Relaxed structures from a DFT study of these cases:
- an inhibitor layer of butylamine (bound by BuNH2 + OH* → C4H10N* + H2O) on amorphous HfO2 with 6.7 OH per nm²
- a full inhibitor layer of butylamine (bound by BuNH2 + OH* → C4H10N* + H2O) on amorphous HfO2 with 6.7 OH per nm²

They can include metastable forms and reference structures, such as a clean host or a free molecule. Learned potentials proposed many of the starting structures, and made any amorphous part.

A slab (H14Hf28O63), relaxed in r2SCAN+rVV10 with the first 49 atoms held:
105
Lattice="11.0452 0 0 -0.3012 10.8186 0 0 0 32.5" pbc="T T F"
H 3.936 6.808 6
O 4.147 7.473 6.655
H 0.503 1.544 7.021
H 2.618 3.776 7.005
O 1.034 0.885 7.479
O 1.971 3.436 7.627
H 6.892 8.544 7.691
O 1.544 9.102 7.869
O 9.528 8.735 8.066
Hf 3.057 7.979 8.209
H 4.377 10.627 8.22
O 2.018 6.307 8.3
O 4.565 9.685 8.312
O 6.901 8.257 8.61
Hf -0.088 9.996 8.559
O 10.165 4.413 8.75
Hf 2.333 1.742 8.914
O 4.261 1.958 8.916
Hf 1.026 4.792 8.981
H 6.879 6.044 8.958
O 9.872 0.572 9.287
O 6.962 5.309 9.578
O 7.571 2.533 9.751
Hf 8.725 8.243 9.782
O 1.72 0.124 9.932
Hf 5.617 9.168 10.042
O 1.548 3.061 10.13
Hf 8.717 4.309 10.109
O 3.958 7.954 10.117
Hf 5.618 2.347 10.356
O 9.403 6.454 10.389
O 10.53 9.066 10.431
O 5.564 0.263 10.567
Hf 8.797 1.012 10.78
O 7.66 9.826 10.836
O 0.983 5.385 10.872
O 5.046 4.194 10.951
O 6.887 7.56 10.973
O 9.74 2.813 11.216
Hf 6.206 5.764 11.69
O 1.466 8.172 11.661
Hf 0.733 10.249 11.7
Hf -0.152 6.857 11.828
Hf 0.517 3.438 11.92
O 7.726 4.499 11.956
O 4.279 2.079 12.061
O 6.846 1.814 12.203
Hf 3.387 7.977 12.179
O 5.192 9.052 12.168
O 9.957 0.164 12.263
O 0.98 1.478 12.338
O 4.173 6.112 12.328
O 2.797 10.177 12.549
Hf 5.154 0.3 12.634
O 10.298 5.037 12.595
Hf 7.383 8.696 12.745
Hf 4.026 4.005 12.765
O 9.406 8.091 12.791
O 2.09 3.87 13.161
O 6.733 6.884 13.467
O 6.69 10.459 13.488
Hf 7.481 3.125 13.61
O 5.773 4.241 13.608
O 0.45 9.904 13.728
O 0.391 6.87 13.918
Hf 10.79 1.062 13.99
O -0.07 3.154 14.23
O 3.019 8.108 14.241
O 8.86 1.724 14.261
O 4.432 0.152 14.532
Hf 10.225 5.152 14.58
O 8.282 4.697 14.804
Hf 10.157 8.594 14.752
O 7.941 8.763 14.834
Hf 2.248 10.084 14.76
H 5.797 4.865 14.924
O 3.202 5.198 15.014
Hf 7.914 0.128 15.14
O 1.574 1.224 15.07
O 6.564 1.864 15.092
Hf 1.863 3.328 15.163
O 3.904 2.858 15.306
Hf 7.419 6.693 15.376
Hf 1.93 6.801 15.374
O 9.629 10.518 15.393
O 9.46 6.838 15.618
O 0.747 5.049 15.82
O 5.88 5.308 15.843
O 0.994 8.619 15.859
Hf 4.931 1.324 16.087
O 3.118 10.675 16.709
O 6.249 10.7 16.711
Hf 4.189 4.671 16.803
O 6.639 7.645 16.955
H 6.155 9.772 17
O 2.351 3.589 17.248
O 2.961 6.456 17.167
H 6.05 7.142 17.538
H 2.518 10.725 17.459
O 5.048 2.803 17.613
H 1.68 4.164 17.634
H 3.165 6.919 17.983
H 5.449 2.808 18.482
O 4.912 5.532 18.489
H 5.652 5.2 19

A slab (C16H50Hf28N4O59), relaxed in r2SCAN+rVV10 with the first 49 atoms held:
157
Lattice="11.0452 0 0 -0.3012 10.8186 0 0 0 32.5" pbc="T T F"
H 3.936 6.808 6
O 4.147 7.473 6.655
H 0.503 1.544 7.021
H 2.618 3.776 7.005
O 1.034 0.885 7.479
O 1.971 3.436 7.627
H 6.892 8.544 7.691
O 1.544 9.102 7.869
O 9.528 8.735 8.066
Hf 3.057 7.979 8.209
H 4.377 10.627 8.22
O 2.018 6.307 8.3
O 4.565 9.685 8.312
O 6.901 8.257 8.61
Hf -0.088 9.996 8.559
O 10.165 4.413 8.75
Hf 2.333 1.742 8.914
O 4.261 1.958 8.916
Hf 1.026 4.792 8.981
H 6.879 6.044 8.958
O 9.872 0.572 9.287
O 6.962 5.309 9.578
O 7.571 2.533 9.751
Hf 8.725 8.243 9.782
O 1.72 0.124 9.932
Hf 5.617 9.168 10.042
O 1.548 3.061 10.13
Hf 8.717 4.309 10.109
O 3.958 7.954 10.117
Hf 5.618 2.347 10.356
O 9.403 6.454 10.389
O 10.53 9.066 10.431
O 5.564 0.263 10.567
Hf 8.797 1.012 10.78
O 7.66 9.826 10.836
O 0.983 5.385 10.872
O 5.046 4.194 10.951
O 6.887 7.56 10.973
O 9.74 2.813 11.216
Hf 6.206 5.764 11.69
O 1.466 8.172 11.661
Hf 0.733 10.249 11.7
Hf -0.152 6.857 11.828
Hf 0.517 3.438 11.92
O 7.726 4.499 11.956
O 4.279 2.079 12.061
O 6.846 1.814 12.203
Hf 3.387 7.977 12.179
O 5.192 9.052 12.168
O 9.975 0.182 12.256
O 4.173 6.119 12.347
O 1.005 1.494 12.355
O 2.796 10.191 12.536
Hf 5.147 0.291 12.632
O 10.283 5.035 12.593
Hf 4.044 3.963 12.815
O 9.405 8.103 12.791
Hf 7.373 8.684 12.752
O 2.076 4.003 13.156
O 6.737 6.887 13.463
O 6.702 10.462 13.486
Hf 7.478 3.15 13.587
O 5.801 4.31 13.627
O 0.446 9.917 13.726
O 0.397 6.858 13.899
Hf 10.789 1.07 13.99
O -0.048 3.154 14.21
O 3.005 8.126 14.246
O 8.862 1.75 14.262
O 4.463 0.073 14.54
Hf 10.244 5.138 14.577
Hf 10.153 8.615 14.736
O 8.301 4.693 14.842
Hf 2.245 10.101 14.761
O 3.87 2.81 14.898
O 7.928 8.748 14.865
H 5.732 4.98 14.978
Hf 7.895 0.157 15.137
O 1.571 1.234 15.094
O 6.553 1.898 15.069
Hf 1.883 3.351 15.116
O 3.217 5.255 15.133
Hf 1.9 6.82 15.345
Hf 7.49 6.672 15.386
O 9.613 10.526 15.374
O 9.514 6.838 15.592
O 0.755 5.019 15.837
O 5.847 5.428 15.891
O 0.959 8.626 15.855
Hf 4.847 1.458 15.973
O 6.184 10.754 16.664
N 3.076 10.716 16.829
Hf 4.179 4.918 16.948
H 6.056 9.844 16.974
H 9.2 2.159 17.083
H 7.245 3.091 17.058
H 3.632 9.904 17.109
O 2.55 3.494 17.193
O 2.855 6.643 17.2
N 7.077 7.432 17.285
H 8.469 8.977 17.359
N 5.23 3.006 17.603
H 1.937 1.117 17.702
H 1.837 3.861 17.73
H 1.273 10.225 17.829
C 2.388 0.141 17.891
H 9.117 0.575 17.89
H 6.468 6.89 17.892
C 9.405 1.623 18.017
C 6.658 3.189 17.973
H 9.531 6.771 18.046
H 2.714 7.109 18.026
C 7.997 8.261 18.048
H 10.489 1.63 18.156
H 6.845 4.212 18.331
H 10.586 9.008 18.318
H 4.709 2.775 18.45
H 6.833 1.195 18.759
N 4.696 5.662 18.822
C 9.13 7.506 18.751
H 4.511 7.743 18.802
H 7.469 8.884 18.791
C 7.145 2.209 19.033
H 0.752 6.93 19.059
C 8.666 2.241 19.2
C 10.255 8.434 19.191
C 2.971 0.113 19.296
H 3.855 0.764 19.347
H 8.995 3.276 19.348
H 5.23 5.029 19.411
C 4.506 6.919 19.531
H 3.034 9.919 19.521
H 8.737 6.944 19.608
C 0.4 7.683 19.772
H 9.881 9.165 19.919
H 6.66 2.447 19.988
H 3.529 6.962 20.047
H 1.233 8.354 20.001
H 8.939 1.698 20.11
H 6.57 7.057 20.077
H 1.699 1.592 20.185
H 0.726 10.794 20.198
C 1.955 0.539 20.349
H 5.529 9.338 20.259
C 5.597 7.215 20.553
H 0.134 7.157 20.693
C 5.531 8.635 21.101
H 5.534 6.493 21.377
H 7.647 8.852 21.502
H 4.58 8.787 21.624
C 2.448 0.338 21.774
H 3.391 0.865 21.943
C 6.694 8.961 22.027
H 2.323 10.098 21.979
H 6.635 9.984 22.402
H 1.725 0.702 22.507
H 6.715 8.289 22.889
